Relaxed structures from a DFT study of Be on C's site in SiC (P63mc)

They can include metastable forms and reference structures, such as a clean host or a free molecule. Learned potentials proposed many of the starting structures, and made any amorphous part.

A periodic cell (BeC199Si200, net moment 2 μB), relaxed in r2SCAN:
400
Lattice="15.3893 0 0 -7.6947 13.3275 0 0 0 20.1545" pbc="T T T"
Si 7.694 2.666 -0.002
Si 6.155 5.331 -0.002
Si 9.233 5.331 -0.002
Si -1.539 7.997 -0.002
Si 1.539 7.997 -0.002
Si 0 10.662 -0.002
Be -0.001 0.001 1.824
C 3.106 0.005 1.889
C 6.164 0.002 1.887
C 9.225 0.002 1.887
C 12.283 0.005 1.889
C 1.557 2.687 1.889
C 4.617 2.666 1.89
C 7.694 2.667 1.889
C 10.771 2.666 1.89
C 13.832 2.687 1.889
C 0 5.334 1.89
C 3.084 5.338 1.887
C 6.156 5.331 1.889
C 9.232 5.331 1.889
C 12.305 5.338 1.887
C -1.539 7.997 1.889
C 1.538 7.997 1.889
C 4.614 7.988 1.887
C 7.694 7.996 1.89
C 10.775 7.988 1.887
C 6.146 10.636 1.889
C 9.243 10.636 1.889
C -3.076 10.661 1.89
C 0 10.662 1.889
C 3.075 10.661 1.89
Si 3.081 1.779 2.529
Si 6.157 1.779 2.52
Si 9.232 1.779 2.52
Si 12.308 1.779 2.529
Si 4.619 4.443 2.52
Si 7.694 4.443 2.519
Si 10.77 4.443 2.52
Si -1.548 4.461 2.523
Si 1.547 4.461 2.523
Si -3.077 7.109 2.521
Si 0 7.111 2.52
Si 3.076 7.109 2.521
Si 6.156 7.106 2.52
Si 9.232 7.106 2.52
Si -4.606 9.757 2.523
Si -1.537 9.772 2.52
Si 1.536 9.772 2.52
Si 4.605 9.757 2.523
Si 7.694 9.77 2.529
Si -3.058 12.438 2.523
Si 0 12.438 2.521
Si 3.058 12.438 2.523
Si 0 1.907 2.606
Si -6.043 12.374 2.605
Si 6.043 12.374 2.606
C 3.076 1.776 4.426
C 6.156 1.777 4.417
C 9.233 1.777 4.417
C 12.313 1.776 4.426
C -1.542 4.448 4.419
C 1.542 4.448 4.419
C 4.617 4.443 4.417
C 7.694 4.443 4.415
C 10.772 4.443 4.417
C -3.078 7.108 4.417
C 0 7.109 4.416
C 3.077 7.108 4.417
C 6.155 7.108 4.417
C 9.233 7.108 4.417
C -4.614 9.769 4.419
C -1.539 9.773 4.416
C 1.538 9.773 4.416
C 4.614 9.769 4.419
C 7.694 9.776 4.426
C -3.072 12.439 4.419
C 0 12.439 4.417
C 3.072 12.439 4.419
C 0 1.813 4.474
C -6.126 12.422 4.473
C 6.125 12.422 4.474
Si 0 0 5.034
Si 6.159 0.001 5.042
Si 9.23 0.001 5.042
Si 4.618 2.667 5.042
Si 7.694 2.667 5.04
Si 10.77 2.667 5.043
Si 0 5.333 5.042
Si 3.08 5.334 5.042
Si 6.156 5.331 5.04
Si 9.233 5.331 5.04
Si 12.308 5.334 5.042
Si -1.539 7.997 5.04
Si 1.538 7.997 5.04
Si 4.616 7.993 5.042
Si 7.694 7.995 5.042
Si 10.773 7.993 5.042
Si -3.076 10.661 5.042
Si 0 10.662 5.04
Si 3.076 10.661 5.042
Si 3.094 0.003 5.065
Si 12.295 0.003 5.066
Si 1.549 2.679 5.066
Si 13.84 2.679 5.066
Si 6.149 10.647 5.066
Si 9.239 10.647 5.065
C 0 0 6.93
C 3.085 0.003 6.946
C 6.157 0.001 6.931
C 9.232 0.001 6.931
C 12.304 0.003 6.946
C 1.545 2.67 6.946
C 4.619 2.667 6.932
C 7.694 2.666 6.929
C 10.77 2.667 6.932
C 13.844 2.67 6.946
C -3.08 5.332 6.931
C 0 5.332 6.93
C 3.079 5.332 6.931
C 6.156 5.331 6.929
C 9.233 5.331 6.929
C -4.617 7.995 6.931
C -1.539 7.997 6.929
C 1.539 7.997 6.929
C 4.617 7.995 6.931
C 7.694 7.994 6.932
C -3.078 10.662 6.93
C 0 10.662 6.929
C 3.077 10.662 6.93
C 6.155 10.654 6.946
C 9.234 10.654 6.946
Si 1.539 0.889 7.565
Si 4.621 0.892 7.568
Si 7.694 0.89 7.561
Si 10.767 0.892 7.568
Si 13.849 0.889 7.565
Si 0 3.557 7.566
Si 3.083 3.557 7.568
Si 6.157 3.555 7.561
Si 9.232 3.555 7.561
Si 12.306 3.557 7.568
Si -1.54 6.22 7.56
Si 1.539 6.22 7.56
Si 4.617 6.219 7.561
Si 7.694 6.218 7.561
Si 10.771 6.219 7.561
Si -3.078 8.884 7.56
Si 0 8.885 7.559
Si 3.078 8.884 7.56
Si 6.156 8.879 7.568
Si 9.233 8.879 7.568
Si -4.615 11.55 7.566
Si 4.615 11.55 7.566
Si 7.694 11.55 7.565
Si -1.538 11.551 7.56
Si 1.538 11.551 7.56
C 1.539 0.889 9.458
C 4.619 0.891 9.459
C 7.694 0.89 9.455
C 10.769 0.891 9.459
C 13.85 0.889 9.458
C 0 3.556 9.458
C 3.081 3.556 9.459
C 6.157 3.555 9.455
C 9.232 3.555 9.455
C 12.308 3.556 9.459
C -1.54 6.22 9.454
C 1.539 6.22 9.454
C 4.617 6.219 9.455
C 7.694 6.218 9.455
C 10.771 6.219 9.455
C -3.078 8.885 9.454
C 0 8.885 9.454
C 3.078 8.885 9.454
C 6.156 8.882 9.459
C 9.233 8.882 9.459
C -4.616 11.55 9.458
C -1.539 11.551 9.454
C 1.538 11.551 9.454
C 4.615 11.55 9.458
C 7.694 11.55 9.457
Si 0 0 10.078
Si 3.079 0.001 10.078
Si 6.157 0.001 10.079
Si 9.232 0.001 10.079
Si 12.31 0.001 10.078
Si -1.54 2.667 10.078
Si 1.54 2.667 10.078
Si 4.619 2.667 10.081
Si 7.694 2.666 10.079
Si 10.77 2.667 10.081
Si -3.079 5.332 10.079
Si 0 5.333 10.078
Si 3.079 5.332 10.079
Si 6.156 5.331 10.079
Si 9.233 5.331 10.079
Si -4.617 7.995 10.079
Si -1.539 7.997 10.078
Si 1.539 7.997 10.078
Si 4.616 7.995 10.079
Si 7.694 7.994 10.081
Si -6.156 10.661 10.078
Si -3.077 10.661 10.078
Si 0 10.662 10.078
Si 3.076 10.661 10.078
Si 6.155 10.661 10.078
C 0 0 11.963
C 3.079 0 11.964
C 6.157 0 11.966
C 9.232 0 11.966
C 12.309 0 11.964
C -1.54 2.667 11.964
C 1.54 2.667 11.964
C 4.618 2.667 11.967
C 7.694 2.666 11.967
C 10.771 2.667 11.967
C -3.079 5.333 11.966
C 0 5.333 11.964
C 3.079 5.333 11.966
C 6.156 5.331 11.967
C 9.233 5.331 11.967
C -4.616 7.995 11.966
C -1.539 7.997 11.966
C 1.539 7.997 11.966
C 4.616 7.995 11.966
C 7.694 7.995 11.967
C -6.155 10.661 11.964
C -3.076 10.661 11.964
C 0 10.662 11.966
C 3.076 10.661 11.964
C 6.155 10.661 11.964
Si 0 1.778 12.591
Si 3.079 1.778 12.594
Si 6.156 1.777 12.598
Si 9.233 1.777 12.598
Si 12.31 1.778 12.594
Si -1.539 4.445 12.593
Si 1.539 4.445 12.593
Si 4.617 4.443 12.598
Si 7.694 4.443 12.598
Si 10.772 4.443 12.598
Si -3.078 7.108 12.597
Si 0 7.109 12.596
Si 3.077 7.108 12.597
Si 6.155 7.108 12.598
Si 9.234 7.108 12.598
Si -4.615 9.772 12.593
Si -1.539 9.773 12.596
Si 1.538 9.773 12.596
Si 4.614 9.772 12.593
Si 7.694 9.772 12.594
Si -6.155 12.439 12.591
Si -3.076 12.438 12.593
Si 0 12.439 12.597
Si 3.075 12.438 12.593
Si 6.155 12.439 12.591
C 0 1.779 14.481
C 3.079 1.778 14.486
C 6.156 1.777 14.492
C 9.233 1.777 14.492
C 12.31 1.778 14.486
C -1.539 4.448 14.485
C 1.539 4.448 14.485
C 4.616 4.443 14.492
C 7.694 4.443 14.493
C 10.772 4.443 14.492
C -3.077 7.109 14.492
C 0 7.11 14.491
C 3.077 7.109 14.492
C 6.155 7.108 14.492
C 9.234 7.108 14.492
C -4.613 9.771 14.485
C -1.538 9.773 14.491
C 1.537 9.773 14.491
C 4.612 9.771 14.485
C 7.694 9.773 14.486
C -6.154 12.438 14.481
C -3.074 12.437 14.485
C 0 12.438 14.492
C 3.073 12.437 14.485
C 6.154 12.438 14.481
Si 0 0 15.099
Si 6.156 -0.001 15.114
Si 9.233 -0.001 15.114
Si -1.539 2.671 15.101
Si 1.538 2.671 15.101
Si 4.616 2.665 15.114
Si 7.694 2.666 15.116
Si 10.773 2.665 15.114
Si -3.078 5.332 15.114
Si 0 5.333 15.112
Si 3.077 5.332 15.114
Si 6.155 5.331 15.116
Si 9.233 5.331 15.116
Si -4.616 7.997 15.114
Si -1.539 7.997 15.115
Si 1.538 7.997 15.115
Si 4.615 7.997 15.114
Si 7.694 7.997 15.114
Si -6.151 10.66 15.101
Si -3.077 10.661 15.112
Si 0 10.662 15.115
Si 3.076 10.661 15.112
Si 6.151 10.66 15.101
Si -4.613 13.325 15.101
Si 4.612 13.325 15.101
C 0 0 16.981
C 6.156 0 17.003
C 9.232 0 17.003
C -1.539 2.676 16.982
C 1.539 2.676 16.982
C 4.616 2.665 17.003
C 7.694 2.666 17.005
C 10.773 2.665 17.003
C -3.078 5.332 17.003
C 0 5.333 17.002
C 3.078 5.332 17.003
C 6.156 5.331 17.005
C 9.233 5.331 17.005
C -4.616 7.996 17.003
C -1.539 7.997 17.005
C 1.538 7.997 17.005
C 4.615 7.996 17.003
C 7.694 7.997 17.003
C -6.147 10.657 16.982
C -3.077 10.661 17.002
C 0 10.662 17.005
C 3.076 10.661 17.002
C 6.147 10.657 16.982
C -4.608 13.323 16.982
C 4.608 13.323 16.982
Si 1.553 0.897 17.592
Si 4.616 0.887 17.63
Si 7.694 0.888 17.633
Si 10.773 0.887 17.631
Si 13.835 0.897 17.592
Si 0 3.553 17.624
Si 3.076 3.555 17.631
Si 6.155 3.554 17.634
Si 9.234 3.554 17.635
Si 12.312 3.555 17.631
Si -1.539 6.22 17.634
Si 1.538 6.22 17.634
Si 4.616 6.22 17.633
Si 7.694 6.22 17.634
Si 10.772 6.22 17.633
Si -3.078 8.885 17.634
Si 0 8.885 17.635
Si 3.077 8.885 17.634
Si 6.154 8.886 17.63
Si 9.234 8.886 17.63
Si 7.694 11.533 17.592
Si -4.618 11.551 17.624
Si -1.539 11.55 17.634
Si 1.539 11.55 17.634
Si 4.618 11.551 17.624
C 1.571 0.907 19.458
C 4.618 0.887 19.529
C 7.694 0.889 19.529
C 10.771 0.887 19.529
C 13.818 0.907 19.458
C 0 3.552 19.526
C 3.077 3.556 19.529
C 6.155 3.554 19.531
C 9.234 3.554 19.531
C 12.312 3.556 19.529
C -1.539 6.22 19.531
C 1.538 6.22 19.531
C 4.617 6.22 19.529
C 7.694 6.22 19.531
C 10.772 6.22 19.529
C -3.078 8.886 19.531
C 0 8.885 19.531
C 3.077 8.886 19.531
C 6.153 8.885 19.529
C 9.236 8.885 19.529
C 7.694 11.513 19.457
C -4.619 11.552 19.525
C -1.539 11.55 19.531
C 1.539 11.55 19.531
C 4.618 11.552 19.525
Si 0 0 19.995
Si 3.069 0.003 20.141
Si 12.32 0.003 20.141
Si 1.537 2.657 20.141
Si 13.852 2.657 20.141
Si 6.162 10.668 20.141
Si 9.227 10.668 20.141
Si 6.156 0.001 20.15
Si 9.233 0.001 20.15
Si 4.614 2.664 20.152
Si 10.775 2.664 20.152
Si -3.079 5.331 20.15
Si 0 5.329 20.151
Si 3.078 5.331 20.15
Si -4.617 7.996 20.15
Si 4.617 7.996 20.15
Si 7.694 7.999 20.152
Si -3.08 10.663 20.151
Si 3.08 10.664 20.151

A periodic cell (BeC199Si200, charge -1, net moment 1 μB), relaxed in r2SCAN:
400
Lattice="15.3893 0 0 -7.6947 13.3275 0 0 0 20.1545" pbc="T T T"
Si 0.003 0.002 -0.001
Si 3.074 0.002 -0.001
Si 6.155 0.004 -0.002
Si 12.312 0.004 -0.002
Si 7.699 2.645 0.003
Si 10.767 2.645 0.003
Si 1.539 2.667 -0.001
Si 4.617 2.664 0
Si 13.849 2.664 0
Si 0 5.333 -0.001
Si 3.077 5.333 -0.001
Si 6.156 5.326 0
Si 9.233 5.322 0.002
Si 12.31 5.326 0
Si -1.54 7.994 -0.001
Si 1.539 8.002 0
Si 4.618 7.994 -0.001
Si 7.694 7.994 0.001
Si 10.772 7.994 0.001
Si -6.156 10.662 0.001
Si -3.077 10.663 0.001
Si 6.154 10.663 0.001
C 0.023 0.002 1.888
C 3.054 0.002 1.888
C 6.064 0.01 1.886
C 12.402 0.01 1.886
C -1.532 2.672 1.891
C 1.538 2.671 1.888
C 4.609 2.672 1.891
C 7.678 2.684 1.897
C 10.788 2.684 1.897
C -3.074 5.337 1.89
C 0.002 5.337 1.889
C 3.075 5.337 1.889
C 6.151 5.337 1.89
C 9.233 5.329 1.893
C -1.547 7.988 1.889
C 1.539 8.007 1.89
C 4.624 7.988 1.889
C 7.696 7.993 1.89
C 10.77 7.993 1.89
C -0.025 10.639 1.888
C 3.102 10.639 1.888
C -6.156 10.66 1.89
C -3.088 10.66 1.891
C 6.165 10.66 1.891
Be 1.539 13.299 1.875
Si 0.003 1.779 2.518
Si 3.074 1.779 2.518
Si 6.147 1.776 2.523
Si 12.319 1.776 2.523
Si -1.536 4.446 2.518
Si 1.539 4.447 2.517
Si 4.613 4.446 2.518
Si 7.686 4.447 2.522
Si 10.78 4.447 2.522
Si -3.079 7.107 2.52
Si 0.001 7.115 2.517
Si 3.076 7.115 2.517
Si 6.156 7.107 2.52
Si 9.233 7.105 2.52
Si -4.62 9.77 2.519
Si -1.547 9.765 2.518
Si 1.539 9.799 2.52
Si 4.624 9.765 2.518
Si 7.697 9.77 2.519
Si -6.156 12.44 2.519
Si -3.116 12.443 2.519
Si -0.122 12.44 2.543
Si 3.199 12.44 2.543
Si 6.193 12.443 2.519
Si 9.233 1.845 2.612
C 0.001 1.779 4.417
C 3.076 1.779 4.417
C 6.155 1.778 4.425
C 12.311 1.778 4.425
C -1.538 4.445 4.417
C 1.539 4.446 4.415
C 4.615 4.445 4.417
C 7.69 4.449 4.421
C 10.776 4.449 4.421
C -3.078 7.109 4.417
C 0 7.112 4.416
C 3.077 7.112 4.416
C 6.155 7.109 4.417
C 9.233 7.108 4.417
C -4.619 9.772 4.416
C -1.545 9.771 4.417
C 1.539 9.785 4.42
C 4.622 9.771 4.417
C 7.696 9.772 4.416
C -6.156 12.439 4.418
C -3.09 12.44 4.419
C 6.167 12.44 4.419
C 9.233 1.819 4.488
C -0.037 12.43 4.455
C 3.114 12.43 4.456
Si 0.003 0.001 5.041
Si 3.074 0.001 5.041
Si -1.539 2.667 5.039
Si 1.539 2.668 5.037
Si 4.616 2.667 5.039
Si -3.076 5.334 5.04
Si 0 5.335 5.037
Si 3.077 5.335 5.037
Si 6.154 5.334 5.04
Si 9.233 5.331 5.039
Si -4.618 7.997 5.038
Si -1.54 7.999 5.038
Si 1.539 8.007 5.035
Si 4.617 7.999 5.038
Si 7.695 7.997 5.038
Si -6.156 10.662 5.038
Si -3.08 10.664 5.037
Si -0.009 10.665 5.047
Si 3.086 10.665 5.047
Si 6.157 10.664 5.037
Si 1.539 13.326 5.011
Si 6.144 -0.001 5.054
Si 12.323 -0.001 5.054
Si 7.687 2.677 5.063
Si 10.779 2.677 5.063
C 0.002 0.003 6.932
C 3.075 0.003 6.932
C 6.146 0.005 6.943
C 9.233 -0.001 6.924
C 12.32 0.005 6.943
C -1.536 2.669 6.932
C 1.539 2.668 6.929
C 4.613 2.669 6.932
C 7.686 2.671 6.948
C 10.781 2.671 6.948
C -3.076 5.333 6.931
C 0 5.334 6.928
C 3.077 5.334 6.928
C 6.153 5.333 6.931
C 9.233 5.331 6.931
C -4.617 7.997 6.929
C -1.539 7.997 6.93
C 1.539 7.998 6.929
C 4.616 7.997 6.93
C 7.694 7.997 6.929
C -6.156 10.663 6.929
C -3.079 10.663 6.929
C -0.002 10.658 6.938
C 3.079 10.658 6.938
C 6.156 10.663 6.929
Si 1.539 0.891 7.56
Si 4.613 0.892 7.565
Si 7.695 0.887 7.558
Si 10.771 0.887 7.558
Si 13.853 0.892 7.565
Si 0.001 3.557 7.558
Si 3.076 3.557 7.558
Si 6.15 3.556 7.567
Si 9.233 3.554 7.564
Si 12.316 3.556 7.567
Si -1.539 6.221 7.559
Si 1.539 6.222 7.557
Si 4.616 6.221 7.559
Si 7.694 6.22 7.559
Si 10.773 6.22 7.559
Si -3.078 8.886 7.558
Si 0 8.885 7.561
Si 3.077 8.885 7.561
Si 6.155 8.886 7.558
Si 9.233 8.886 7.558
Si -4.617 11.552 7.558
Si -1.54 11.552 7.56
Si 1.539 11.553 7.557
Si 4.617 11.552 7.56
Si 7.694 11.552 7.558
C 1.539 0.891 9.456
C 4.613 0.891 9.459
C 7.694 0.889 9.456
C 10.772 0.889 9.456
C 13.853 0.891 9.459
C 0.001 3.556 9.455
C 3.076 3.556 9.455
C 6.152 3.556 9.46
C 9.233 3.555 9.459
C 12.315 3.556 9.461
C -1.539 6.22 9.455
C 1.539 6.22 9.454
C 4.616 6.22 9.455
C 7.694 6.22 9.455
C 10.773 6.22 9.455
C -3.078 8.885 9.454
C 0 8.883 9.457
C 3.077 8.883 9.457
C 6.155 8.885 9.454
C 9.233 8.885 9.454
C -4.618 11.552 9.455
C -1.541 11.551 9.456
C 1.539 11.55 9.455
C 4.618 11.551 9.456
C 7.695 11.552 9.455
Si 0.001 0.001 10.078
Si 3.076 0.001 10.078
Si 6.154 0.001 10.076
Si 9.233 0 10.076
Si 12.312 0.001 10.076
Si -1.537 2.667 10.08
Si 1.539 2.667 10.078
Si 4.614 2.667 10.08
Si 7.693 2.666 10.077
Si 10.773 2.666 10.077
Si -3.077 5.332 10.079
Si 0 5.332 10.077
Si 3.077 5.332 10.077
Si 6.154 5.332 10.079
Si 9.233 5.332 10.077
Si -4.617 7.997 10.077
Si -1.539 7.996 10.077
Si 1.539 7.996 10.078
Si 4.616 7.996 10.077
Si 7.694 7.997 10.077
Si -6.156 10.663 10.077
Si -3.079 10.662 10.076
Si 0 10.662 10.075
Si 3.077 10.662 10.075
Si 6.156 10.662 10.076
C 0.001 0 11.966
C 3.076 0 11.966
C 6.154 0 11.964
C 9.233 0 11.963
C 12.313 0 11.964
C -1.538 2.666 11.968
C 1.539 2.666 11.967
C 4.615 2.666 11.968
C 7.693 2.666 11.965
C 10.773 2.666 11.965
C -3.078 5.332 11.967
C 0 5.331 11.967
C 3.077 5.331 11.967
C 6.155 5.332 11.967
C 9.233 5.332 11.965
C -4.617 7.996 11.966
C -1.54 7.995 11.965
C 1.539 7.995 11.966
C 4.617 7.995 11.965
C 7.695 7.996 11.966
C -6.156 10.662 11.966
C -3.08 10.661 11.964
C -0.001 10.661 11.964
C 3.078 10.661 11.964
C 6.157 10.661 11.964
Si 0 1.777 12.598
Si 3.077 1.777 12.598
Si 6.155 1.777 12.595
Si 9.233 1.777 12.593
Si 12.312 1.777 12.595
Si -1.539 4.443 12.598
Si 1.539 4.443 12.598
Si 4.616 4.443 12.598
Si 7.694 4.443 12.595
Si 10.772 4.443 12.595
Si -3.079 7.108 12.598
Si -0.001 7.108 12.597
Si 3.078 7.108 12.597
Si 6.156 7.108 12.598
Si 9.233 7.108 12.597
Si -4.618 9.773 12.597
Si -1.541 9.772 12.593
Si 1.539 9.773 12.594
Si 4.618 9.772 12.593
Si 7.695 9.773 12.597
Si -6.156 12.438 12.597
Si -3.08 12.438 12.594
Si -0.001 12.439 12.592
Si 3.078 12.439 12.592
Si 6.157 12.438 12.594
C 0 1.776 14.492
C 3.077 1.776 14.492
C 6.154 1.776 14.488
C 9.233 1.777 14.484
C 12.312 1.776 14.488
C -1.539 4.443 14.492
C 1.539 4.442 14.492
C 4.616 4.443 14.492
C 7.694 4.444 14.487
C 10.772 4.444 14.487
C -3.079 7.107 14.492
C -0.001 7.108 14.492
C 3.078 7.108 14.492
C 6.156 7.107 14.492
C 9.233 7.107 14.492
C -4.618 9.772 14.492
C -1.544 9.77 14.485
C 1.539 9.772 14.486
C 4.621 9.77 14.485
C 7.695 9.772 14.492
C -6.156 12.437 14.491
C -3.082 12.436 14.486
C -0.002 12.437 14.483
C 3.079 12.437 14.483
C 6.159 12.436 14.486
Si 1.539 2.665 15.116
Si 4.617 2.665 15.116
Si 7.695 2.667 15.109
Si 10.771 2.667 15.109
Si 13.849 2.665 15.116
Si -0.001 5.331 15.117
Si 3.078 5.331 15.117
Si 6.156 5.33 15.116
Si 9.233 5.33 15.116
Si 12.31 5.33 15.116
Si -1.541 7.996 15.115
Si 1.539 7.997 15.115
Si 4.618 7.996 15.115
Si 7.695 7.995 15.117
Si 10.772 7.995 15.117
Si -6.156 10.661 15.116
Si -3.079 10.66 15.114
Si -0.006 10.659 15.105
Si 3.083 10.659 15.105
Si 6.156 10.66 15.114
Si -7.695 13.326 15.115
Si -4.618 13.326 15.115
Si -1.542 13.324 15.108
Si 1.539 13.326 15.107
Si 4.619 13.324 15.108
C -1.54 2.665 17.003
C 1.539 2.666 17.004
C 4.617 2.665 17.003
C 7.695 2.669 16.989
C 10.772 2.669 16.989
C 0 5.331 17.004
C 3.077 5.331 17.004
C 6.156 5.329 17.004
C 9.233 5.329 17.004
C 12.31 5.329 17.004
C -1.541 7.994 17.003
C 1.539 7.996 17.002
C 4.618 7.994 17.003
C 7.695 7.994 17.005
C 10.771 7.994 17.005
C -6.156 10.66 17.004
C -3.08 10.66 17.003
C -0.01 10.655 16.983
C 3.087 10.655 16.983
C 6.157 10.66 17.003
C -7.694 13.326 17.002
C -4.619 13.326 17.002
C -1.547 13.322 16.987
C 1.539 13.323 16.987
C 4.624 13.322 16.987
Si 1.539 0.888 17.634
Si 4.616 0.887 17.633
Si 7.684 0.89 17.612
Si 10.782 0.89 17.612
Si 13.851 0.887 17.633
Si 9.233 3.548 17.634
Si -0.001 3.554 17.636
Si 3.078 3.554 17.636
Si 6.158 3.55 17.637
Si 12.308 3.55 17.637
Si -1.541 6.218 17.636
Si 1.539 6.221 17.636
Si 4.618 6.218 17.636
Si 7.695 6.217 17.637
Si 10.771 6.217 17.637
Si -3.079 8.884 17.636
Si -0.002 8.885 17.634
Si 3.079 8.885 17.634
Si 6.156 8.884 17.636
Si 9.233 8.883 17.637
Si -4.617 11.55 17.636
Si 1.539 11.529 17.6
Si 7.694 11.55 17.636
Si -1.539 11.55 17.631
Si 4.616 11.55 17.631
C 1.539 0.891 19.527
C 4.609 0.889 19.525
C 7.671 0.893 19.479
C 10.796 0.893 19.479
C 13.857 0.889 19.525
C 9.233 3.546 19.531
C 0 3.556 19.53
C 3.077 3.556 19.53
C 6.158 3.551 19.532
C 12.308 3.551 19.532
C -1.541 6.217 19.529
C 1.539 6.221 19.531
C 4.618 6.217 19.529
C 7.695 6.216 19.532
C 10.771 6.216 19.532
C -3.08 8.884 19.531
C -0.006 8.88 19.528
C 3.083 8.88 19.528
C 6.157 8.884 19.531
C 9.233 8.883 19.532
C 1.539 11.495 19.458
C -4.618 11.55 19.53
C -1.54 11.551 19.527
C 4.617 11.551 19.527
C 7.695 11.55 19.53
Si 1.539 13.283 20.052
Si 0.003 10.664 20.152
Si 3.074 10.664 20.152
